Relaxed structures from a DFT study of Al substituting for Cu at the metastable form of the Σ5 (310)[001] symmetric tilt grain boundary in θ-CuAl2

They can include metastable forms and reference structures, such as a clean host or a free molecule. Learned potentials proposed many of the starting structures, and made any amorphous part.

A slab (112 Al and 56 Cu atoms), relaxed in r2SCAN with the first 24 atoms held:
168
Lattice="9.5995 0 0 -2.3999 9.4891 0 0 0 39.15" pbc="T T F"
Al 1.202 6.825 18.48
Al 6.001 6.825 18.48
Al 1.202 3.579 18.765
Al 6.001 3.579 18.765
Cu 0.028 1.049 19.015
Cu 2.376 1.049 19.015
Cu 4.827 1.049 19.015
Cu 7.175 1.049 19.015
Al -1.198 5.928 19.406
Al 3.602 5.928 19.406
Al 3.602 2.924 19.927
Al 8.401 2.924 19.927
Al -1.198 8.62 20.423
Al 3.602 8.62 20.423
Al 1.202 2.212 21.069
Al 6.001 2.212 21.069
Al 3.602 0.432 21.234
Al 8.401 0.432 21.234
Cu 0.023 4.559 21.152
Cu 2.381 4.559 21.152
Cu 4.822 4.559 21.152
Cu 7.181 4.559 21.152
Al 1.202 6.794 21.172
Al 6.001 6.794 21.172
Al -1.212 6.898 6.513
Al 3.588 6.898 6.513
Al 1.187 7.233 7.511
Al 5.987 7.233 7.511
Cu -0.012 5.017 7.655
Cu 2.388 5.017 7.651
Cu 4.788 5.017 7.655
Cu 7.188 5.017 7.651
Al 1.188 2.913 8.123
Al 5.988 2.913 8.123
Al -1.201 8.999 8.101
Al 3.599 8.999 8.101
Al 3.588 3.435 9.232
Al 8.388 3.435 9.232
Al -1.211 6.54 9.286
Al 3.589 6.54 9.286
Cu -0.006 1.216 9.485
Cu 2.389 1.219 9.485
Cu 4.793 1.216 9.485
Cu 7.188 1.219 9.485
Al 1.191 8.523 9.841
Al 5.991 8.523 9.841
Al 1.192 5.285 9.907
Al 5.991 5.285 9.907
Al 1.189 2.848 11.063
Al 5.989 2.848 11.063
Al -1.211 9.164 11.143
Al 3.589 9.164 11.143
Cu -0.009 6.92 11.446
Cu 2.392 6.919 11.448
Cu 4.791 6.92 11.446
Cu 7.191 6.919 11.448
Al 3.594 4.652 11.649
Al 8.393 4.652 11.649
Al 3.592 1.51 11.716
Al 8.392 1.51 11.716
Al 1.193 8.575 12.939
Al 5.992 8.575 12.939
Al 1.189 5.342 13.037
Al 5.988 5.342 13.037
Cu -0.007 3.113 13.313
Cu 2.388 3.114 13.31
Cu 4.793 3.112 13.313
Cu 7.187 3.114 13.31
Al 1.193 0.872 13.553
Al 5.993 0.872 13.553
Al -1.204 7.142 13.666
Al 3.596 7.142 13.666
Al 3.588 1.519 14.885
Al 8.388 1.519 14.885
Al 3.594 4.734 14.897
Al 8.394 4.734 14.897
Cu -0.01 8.789 15.168
Cu 2.402 8.79 15.166
Cu 4.789 8.789 15.168
Cu 7.202 8.79 15.166
Al 1.199 6.547 15.449
Al 5.999 6.547 15.449
Al 1.198 3.381 15.56
Al 5.998 3.381 15.56
Al 1.2 0.956 16.745
Al 6 0.956 16.745
Al -1.203 7.305 16.875
Al 3.596 7.305 16.875
Cu -0.005 5.032 17.146
Cu 2.407 5.032 17.148
Cu 4.794 5.032 17.146
Cu 7.207 5.032 17.148
Al 3.605 2.717 17.242
Al 8.405 2.717 17.243
Al 1.2 9.153 17.33
Al 6 9.153 17.33
Al 3.602 2.855 22.685
Al 8.402 2.855 22.685
Al -1.195 6.096 22.71
Al 3.604 6.096 22.71
Cu 0.002 8.314 22.8
Cu 2.402 8.313 22.799
Cu 4.802 8.314 22.8
Cu 7.202 8.313 22.799
Al 1.2 0.98 23.332
Al 6 0.98 23.332
Al 1.198 4.268 23.367
Al 5.998 4.268 23.367
Al 3.601 0.329 24.542
Al 8.401 0.329 24.542
Al 1.202 6.721 24.466
Al 6.002 6.721 24.466
Cu 0 2.594 24.871
Cu 2.401 2.596 24.871
Cu 4.8 2.594 24.871
Cu 7.201 2.595 24.871
Al -1.202 4.85 25.119
Al 3.597 4.85 25.119
Al -1.2 8.039 25.106
Al 3.6 8.039 25.106
Al 1.205 0.939 26.384
Al 6.005 0.939 26.385
Al 1.199 4.172 26.489
Al 5.999 4.173 26.489
Cu -0.001 6.423 26.724
Cu 2.401 6.425 26.728
Cu 4.799 6.423 26.724
Cu 7.2 6.425 26.728
Al 1.199 8.656 26.97
Al 5.999 8.655 26.97
Al 3.603 2.337 27.086
Al 8.403 2.337 27.086
Al -1.198 4.764 28.264
Al 3.601 4.764 28.264
Al -1.195 7.96 28.381
Al 3.605 7.96 28.381
Cu 0.007 0.704 28.609
Cu 2.401 0.705 28.609
Cu 4.807 0.704 28.609
Cu 7.2 0.705 28.609
Al 1.2 2.943 28.881
Al 6 2.942 28.881
Al 1.198 6.119 28.972
Al 5.998 6.119 28.971
Al 1.206 8.569 30.134
Al 6.006 8.569 30.134
Al 3.601 2.262 30.179
Al 8.401 2.262 30.179
Cu -0.005 4.489 30.515
Cu 2.405 4.489 30.515
Cu 4.795 4.489 30.514
Cu 7.205 4.489 30.515
Al -1.201 6.722 30.802
Al 3.599 6.722 30.803
Al 1.203 0.363 30.869
Al 6.003 0.362 30.869
Al 1.204 2.788 32.011
Al 6.003 2.787 32.01
Al 1.2 6.121 31.968
Al 6 6.121 31.967
Cu 0.012 8.256 32.361
Cu 2.391 8.255 32.362
Cu 4.812 8.256 32.361
Cu 7.191 8.255 32.361
Al 3.606 0.936 32.568
Al 8.405 0.937 32.568
Al 3.604 3.657 32.631
Al 8.402 3.657 32.631
